Relaxed crystal structures

LiErTe2 (I41/amd), relaxed in r2SCAN+rVV10:
{"group": "I4_1/amd", "origin": 2, "cell": {"a": 6.054, "c": 12.258}, "sites": [["Li", "4a", 0, 0.75, 0.125], ["Er", "4b", 0, 0.25, 0.375], ["Te", "8e", 0, 0.25, 0.128]]}

LuAuTe2 (C2/m), relaxed in r2SCAN+rVV10:
{"group": "C2/m", "cell": {"a": 7.682, "b": 4.329, "c": 8.373, "beta": 80}, "sites": [["Lu", "2a", 0, 0, 0], ["Au", "2d", 0, 0.5, 0.5], ["Te", "4i", 0.6348, 0, 0.1983]]}

LuAgTe2 (P21/m), relaxed in r2SCAN+rVV10:
{"group": "P2_1/m", "cell": {"a": 7.463, "b": 4.346, "c": 7.26, "beta": 89.16}, "sites": [["Lu", "2e", 0.2321, 0.25, 0.0298], ["Te", "2e", 0.5922, 0.25, 0.2174], ["Te", "2e", 0.9406, 0.25, 0.7459], ["Ag", "2e", 0.596, 0.25, 0.6023]]}
